Computed properties of TiNi6Si (P4/mmm)

TiNi6Si was modelled from VNi6Si (P4/mmm; itself a constructed crystal) by replacing V by Ti.

We optimised the atoms and lattice with plane-wave PBEsol in Quantum ESPRESSO, keeping the symmetry. We then ran MS0 (VASP) on the result. For comparison we relaxed it with the machine-learned potential PET-OMat-S and r2SCAN (VASP).

Computing times, on virtual CPUs of a shared Intel Xeon server
Method | k-points | One run
PBEsol (Quantum ESPRESSO) | 11×11×6 | 2.3 min on 8 CPUs
r2SCAN (VASP) | 11×11×6 | not given
MS0 (VASP) | 11×11×6 | not given
PET-OMat-S | n/a | under 1 s on 1 CPU
One run is the wall time to compute the 8-atom cell from scratch, at fixed geometry with those k-points, plus any analysis of its bands, orbitals and charges, which differs between methods.

The properties listed below are for a state with no moment on Ni. MS0 is the first meta-GGA “made simple”. The density of states is a broadened average over interpolated bands, and can be 20% or more from the value at the Fermi level itself.

data_TiNi6Si
_symmetry_space_group_name_H-M 'P4/mmm'
_symmetry_Int_Tables_number 123
_cell_length_a 3.522
_cell_length_b 3.522
_cell_length_c 6.97
_cell_angle_alpha 90
_cell_angle_beta 90
_cell_angle_gamma 90
loop_
_atom_site_label
_atom_site_fract_x
_atom_site_fract_y
_atom_site_fract_z
Si1 0 0 0.5
Ti1 0 0 0
Ni1 0.5 0.5 0
Ni2 0.5 0.5 0.5
Ni3 0 0.5 0.2578

Property | Method and value
Formation energy (eV/atom) | PBEsol gives −0.506, PET-OMat-S gives −0.465, r2SCAN gives −0.452
Volume per atom (Å³) | PBEsol gives 10.81, PET-OMat-S gives 11.18, r2SCAN gives 10.91
Bulk modulus (GPa) | PET-OMat-S gives 204
Density of states at E_F (states/eV per atom) | PBEsol gives 0.40, r2SCAN gives 0.40, MS0 gives 0.48

It has no band gap in PBEsol, and the states at the Fermi level are mainly Ni d.

At 0 K, PET-OMat-S finds no imaginary vibration in a supercell of 32 atoms.